Relaxed surfaces of CuNi2Sn3Zr3 (Imm2)

Miller indices refer to the conventional cell with roughly a = 4.4 Å, b = 13.1 Å, c = 6.2 Å. A slab's termination, or an adsorbate's site, needn't be the most stable one. Unless it was free, the lattice is the bulk crystal's, which may come from another functional.

A (010) slab (2 Cu, 4 Ni, 6 Sn and 6 Zr atoms), relaxed in RPBE with the first 6 atoms held:
18
Lattice="4.4021 0 0 0 6.2317 0 0 0 25.9991" pbc="T T F"
Sn 0 1.559 11.89
Ni 2.201 3.113 11.899
Zr 0 4.646 11.864
Cu 0 0.001 14.101
Zr 2.201 1.616 14.101
Sn 2.201 4.673 14.101
Sn 0 1.546 7.319
Cu 2.201 3.152 7.501
Zr 0 4.764 7.603
Ni 0 0 9.72
Zr 2.201 1.565 9.696
Sn 2.201 4.696 9.718
Sn 0 1.606 16.292
Ni 2.201 3.106 16.301
Zr 0 4.69 16.399
Ni 0 0.036 18.343
Zr 2.201 1.559 18.396
Sn 2.201 4.646 18.696

A (010) slab with H added as an adsorbate (4 Cu, 1 H, 8 Ni, 12 Sn and 12 Zr atoms), relaxed in RPBE with the first 24 atoms held:
37
Lattice="4.4021 6.2317 0 -4.4021 6.2317 0 0 0 25.9991" pbc="T T F"
Sn 0 1.546 6.069
Sn 0 7.778 6.069
Cu -2.201 3.152 6.251
Cu 2.201 3.152 6.251
Zr 0 4.764 6.353
Zr 0 10.995 6.353
Zr -2.201 7.796 8.446
Zr 2.201 7.796 8.446
Ni 0 0 8.47
Sn -2.201 4.696 8.468
Sn 2.201 4.696 8.468
Ni 0 6.232 8.47
Sn 0 1.559 10.64
Zr 0 4.646 10.614
Sn 0 7.791 10.64
Ni -2.201 9.345 10.649
Ni 2.201 9.345 10.649
Zr 0 10.878 10.614
Cu 0 0.001 12.851
Sn -2.201 4.673 12.851
Sn 2.201 4.673 12.851
Cu 0 6.233 12.851
Zr -2.201 7.847 12.851
Zr 2.201 7.847 12.851
Sn 0 7.823 15.005
Ni -2.189 9.339 15.045
Ni 2.189 9.339 15.045
Sn 0 1.611 15.08
Zr 0 4.671 15.144
Zr 0 10.94 15.166
Ni 0.001 0.036 17.125
Ni 0 6.289 17.131
Zr -2.123 7.789 17.166
Zr 2.123 7.789 17.166
Sn -2.186 4.647 17.421
Sn 2.187 4.647 17.422
H -0.003 7.548 18.182

A (010) slab with H added as an adsorbate (4 Cu, 1 H, 8 Ni, 12 Sn and 12 Zr atoms), relaxed in RPBE with the first 24 atoms held:
37
Lattice="4.4021 6.2317 0 -4.4021 6.2317 0 0 0 25.9991" pbc="T T F"
Sn -2.201 4.646 6.054
Sn 2.201 4.646 6.054
Ni 0 0.036 6.406
Ni 0 6.268 6.406
Zr -2.201 7.791 6.353
Zr 2.201 7.791 6.353
Zr 0 4.69 8.35
Ni -2.201 9.338 8.449
Ni 2.201 9.338 8.449
Zr 0 10.921 8.35
Sn 0 1.606 8.457
Sn 0 7.838 8.457
Cu 0 0.001 10.649
Sn -2.201 4.673 10.649
Sn 2.201 4.673 10.649
Cu 0 6.233 10.649
Zr -2.201 7.847 10.649
Zr 2.201 7.847 10.649
Sn 0 1.559 12.859
Zr 0 4.646 12.885
Sn 0 7.791 12.859
Ni -2.201 9.345 12.851
Ni 2.201 9.345 12.851
Zr 0 10.878 12.885
Sn -2.201 4.703 15.047
Sn 2.201 4.689 15
Ni 0.01 6.23 15.032
Ni 4.392 6.23 15.032
Zr -2.201 7.789 15.071
Zr 2.201 7.809 15.051
Zr 0.062 4.753 17.155
Zr -0.062 10.984 17.155
Cu -2.201 3.196 17.259
Cu -2.201 9.322 17.281
Sn -0.031 1.529 17.419
Sn 0.031 7.761 17.419
H 2.201 4.488 18.172

A (031) slab (3 Cu, 6 Ni, 9 Sn and 9 Zr atoms), relaxed in RPBE with the first 9 atoms held:
27
Lattice="4.4021 0 0 2.2011 11.443 0 0 0 24.0277" pbc="T T F"
Sn 2.201 3.818 11.102
Sn 4.402 7.639 11.095
Sn 2.201 11.441 11.112
Ni 2.201 1.273 12.001
Cu 4.402 5.091 12.002
Ni 2.201 8.904 11.998
Zr 4.402 2.505 12.914
Zr 2.201 6.41 12.933
Zr 4.402 10.176 12.854
Sn 4.402 2.58 7.678
Sn 2.201 6.362 7.712
Sn 4.402 10.124 7.681
Cu 4.402 0.006 8.296
Ni 2.201 3.82 8.443
Ni 4.402 7.608 8.441
Zr 2.201 1.284 9.312
Zr 4.402 5.088 9.253
Zr 2.201 8.891 9.322
Sn 2.201 1.278 14.67
Sn 4.402 5.06 14.688
Sn 2.201 8.93 14.713
Ni 4.402 2.56 15.644
Ni 2.201 6.334 15.645
Cu 4.402 10.186 15.74
Zr 4.402 7.542 16.321
Zr 4.402 0.12 16.371
Zr 2.201 3.81 16.352

A (031) slab with H added as an adsorbate (6 Cu, 1 H, 12 Ni, 18 Sn and 18 Zr atoms), relaxed in RPBE with the first 36 atoms held:
55
Lattice="8.8042 0 0 2.2011 11.443 0 0 0 24.0277" pbc="T T F"
Sn 4.402 2.58 6.428
Sn 8.804 2.58 6.428
Sn 4.402 10.124 6.431
Sn 8.804 10.124 6.431
Sn 2.201 6.362 6.462
Sn 6.603 6.362 6.462
Cu 4.402 0.006 7.046
Cu 8.804 0.006 7.046
Ni 2.201 3.82 7.193
Ni 6.603 3.82 7.193
Ni 4.402 7.608 7.191
Ni 8.804 7.608 7.191
Zr 4.402 5.088 8.003
Zr 8.804 5.088 8.003
Zr 2.201 1.284 8.062
Zr 6.603 1.284 8.062
Zr 2.201 8.891 8.072
Zr 6.603 8.891 8.072
Sn 4.402 7.639 9.845
Sn 8.804 7.639 9.845
Sn 2.201 3.818 9.852
Sn 6.603 3.818 9.852
Sn 2.201 11.441 9.862
Sn 6.603 11.441 9.862
Ni 2.201 8.904 10.748
Ni 6.603 8.904 10.748
Ni 2.201 1.273 10.751
Ni 6.603 1.273 10.751
Cu 4.402 5.091 10.752
Cu 8.804 5.091 10.752
Zr 4.402 10.176 11.604
Zr 8.804 10.176 11.604
Zr 4.402 2.505 11.664
Zr 8.804 2.505 11.664
Zr 2.201 6.41 11.683
Zr 6.603 6.41 11.683
Sn 2.202 1.276 13.418
Sn 6.6 1.277 13.427
Sn 4.399 5.057 13.442
Sn 8.798 5.055 13.421
Sn 2.199 8.931 13.467
Sn 6.615 8.946 13.452
Ni 4.39 2.561 14.401
Ni 8.807 2.561 14.393
Ni 2.206 6.337 14.381
Ni 6.61 6.342 14.388
Cu 4.406 10.19 14.485
Cu 8.804 10.18 14.501
Zr 4.452 7.566 15.05
Zr 4.399 0.12 15.131
Zr 8.809 0.123 15.125
Zr 2.184 3.795 15.116
Zr 6.606 3.811 15.103
Zr 8.786 7.531 15.09
H 1.814 6.192 15.933

A (031) slab with H added as an adsorbate (6 Cu, 1 H, 12 Ni, 18 Sn and 18 Zr atoms), relaxed in RPBE with the first 36 atoms held:
55
Lattice="8.8042 0 0 2.2011 11.443 0 0 0 24.0277" pbc="T T F"
Sn 4.402 2.58 6.428
Sn 8.804 2.58 6.428
Sn 4.402 10.124 6.431
Sn 8.804 10.124 6.431
Sn 2.201 6.362 6.462
Sn 6.603 6.362 6.462
Cu 4.402 0.006 7.046
Cu 8.804 0.006 7.046
Ni 2.201 3.82 7.193
Ni 6.603 3.82 7.193
Ni 4.402 7.608 7.191
Ni 8.804 7.608 7.191
Zr 4.402 5.088 8.003
Zr 8.804 5.088 8.003
Zr 2.201 1.284 8.062
Zr 6.603 1.284 8.062
Zr 2.201 8.891 8.072
Zr 6.603 8.891 8.072
Sn 4.402 7.639 9.845
Sn 8.804 7.639 9.845
Sn 2.201 3.818 9.852
Sn 6.603 3.818 9.852
Sn 2.201 11.441 9.862
Sn 6.603 11.441 9.862
Ni 2.201 8.904 10.748
Ni 6.603 8.904 10.748
Ni 2.201 1.273 10.751
Ni 6.603 1.273 10.751
Cu 4.402 5.091 10.752
Cu 8.804 5.091 10.752
Zr 4.402 10.176 11.604
Zr 8.804 10.176 11.604
Zr 4.402 2.505 11.664
Zr 8.804 2.505 11.664
Zr 2.201 6.41 11.683
Zr 6.603 6.41 11.683
Sn 2.201 1.275 13.421
Sn 6.603 1.28 13.425
Sn 4.404 5.054 13.431
Sn 8.803 5.055 13.431
Sn 2.201 8.93 13.469
Sn 6.603 8.946 13.45
Ni 4.395 2.559 14.397
Ni 8.812 2.563 14.398
Ni 2.201 6.339 14.374
Ni 6.604 6.342 14.388
Cu 4.405 10.182 14.491
Cu 8.801 10.188 14.494
Zr 4.398 0.122 15.131
Zr 8.808 0.124 15.126
Zr 2.202 3.799 15.122
Zr 6.603 3.812 15.103
Zr 4.438 7.549 15.066
Zr 8.769 7.551 15.064
H 2.205 6.047 15.948

A (031) slab with H added as an adsorbate (6 Cu, 1 H, 12 Ni, 18 Sn and 18 Zr atoms), relaxed in RPBE with the first 36 atoms held:
55
Lattice="8.8042 0 0 2.2011 11.443 0 0 0 24.0277" pbc="T T F"
Sn 4.402 2.58 6.428
Sn 8.804 2.58 6.428
Sn 4.402 10.124 6.431
Sn 8.804 10.124 6.431
Sn 2.201 6.362 6.462
Sn 6.603 6.362 6.462
Cu 4.402 0.006 7.046
Cu 8.804 0.006 7.046
Ni 2.201 3.82 7.193
Ni 6.603 3.82 7.193
Ni 4.402 7.608 7.191
Ni 8.804 7.608 7.191
Zr 4.402 5.088 8.003
Zr 8.804 5.088 8.003
Zr 2.201 1.284 8.062
Zr 6.603 1.284 8.062
Zr 2.201 8.891 8.072
Zr 6.603 8.891 8.072
Sn 4.402 7.639 9.845
Sn 8.804 7.639 9.845
Sn 2.201 3.818 9.852
Sn 6.603 3.818 9.852
Sn 2.201 11.441 9.862
Sn 6.603 11.441 9.862
Ni 2.201 8.904 10.748
Ni 6.603 8.904 10.748
Ni 2.201 1.273 10.751
Ni 6.603 1.273 10.751
Cu 4.402 5.091 10.752
Cu 8.804 5.091 10.752
Zr 4.402 10.176 11.604
Zr 8.804 10.176 11.604
Zr 4.402 2.505 11.664
Zr 8.804 2.505 11.664
Zr 2.201 6.41 11.683
Zr 6.603 6.41 11.683
Sn 2.2 1.311 13.355
Sn 4.392 5.049 13.44
Sn 8.814 5.051 13.443
Sn 6.603 1.222 13.513
Sn 2.151 8.953 13.496
Sn 6.653 8.959 13.495
Cu 4.401 10.11 14.333
Ni 8.823 2.549 14.375
Ni 4.383 2.551 14.373
Ni 2.199 6.321 14.399
Ni 6.605 6.33 14.38
Cu 8.805 10.244 14.646
Zr 4.403 7.536 15.046
Zr 2.2 3.768 15.141
Zr 6.604 3.796 15.076
Zr 8.803 7.532 15.091
Zr 0.289 0.187 15.317
Zr 4.113 0.188 15.315
H 2.202 0.496 16.354

A (101) slab (3 Cu, 6 Ni, 9 Sn and 9 Zr atoms), relaxed in RPBE with the first 9 atoms held:
27
Lattice="7.6237 0 0 -3.8058 6.6058 0 0 0 24.0053" pbc="T T F"
Zr 5.059 0.033 11.095
Zr 1.246 2.156 11.145
Zr -2.498 4.4 11.095
Ni 6.351 2.199 12.009
Cu 2.541 4.397 12.011
Ni -1.265 6.601 12.009
Sn 3.819 2.189 12.91
Sn -0.01 4.402 12.91
Sn 3.814 6.6 12.909
Zr 3.896 2.194 7.664
Zr -0.044 4.471 7.664
Zr 3.775 6.531 7.666
Cu 1.27 2.197 8.255
Ni 5.086 4.399 8.367
Ni 1.273 6.603 8.367
Sn 2.523 0.021 9.324
Sn -1.241 2.197 9.324
Sn 2.527 4.372 9.318
Zr 6.351 2.201 14.702
Zr 2.537 4.39 14.748
Zr -1.263 6.602 14.702
Ni 3.811 2.198 15.562
Ni 0.002 4.399 15.562
Cu 3.814 6.598 15.739
Sn 5.029 0 16.324
Sn 1.288 2.229 16.328
Sn -2.511 4.358 16.324

A (101) slab with H added as an adsorbate (3 Cu, 1 H, 6 Ni, 9 Sn and 9 Zr atoms), relaxed in RPBE with the first 18 atoms held:
28
Lattice="7.6237 0 0 -3.8058 6.6058 0 0 0 24.0053" pbc="T T F"
Sn 5.029 0 6.431
Sn 1.288 2.229 6.428
Sn -2.511 4.358 6.431
Cu 3.814 6.598 7.017
Ni 3.811 2.198 7.193
Ni 0.002 4.399 7.193
Zr 2.537 4.39 8.008
Zr 6.351 2.201 8.054
Zr -1.263 6.602 8.054
Sn 3.819 2.189 9.845
Sn -0.01 4.402 9.845
Sn 3.814 6.6 9.846
Ni 6.351 2.199 10.747
Cu 2.541 4.397 10.744
Ni -1.265 6.601 10.747
Zr 1.246 2.156 11.611
Zr 5.059 0.033 11.66
Zr -2.498 4.4 11.66
Sn 2.508 0.013 13.449
Sn -1.241 2.18 13.449
Sn 2.541 4.396 13.458
Ni 5.057 0 14.367
Ni -2.525 4.382 14.367
Cu 1.272 2.201 14.464
Zr 3.891 2.192 15.102
Zr -0.043 4.466 15.102
Zr 3.772 6.526 15.3
H 3.717 6.431 17.183
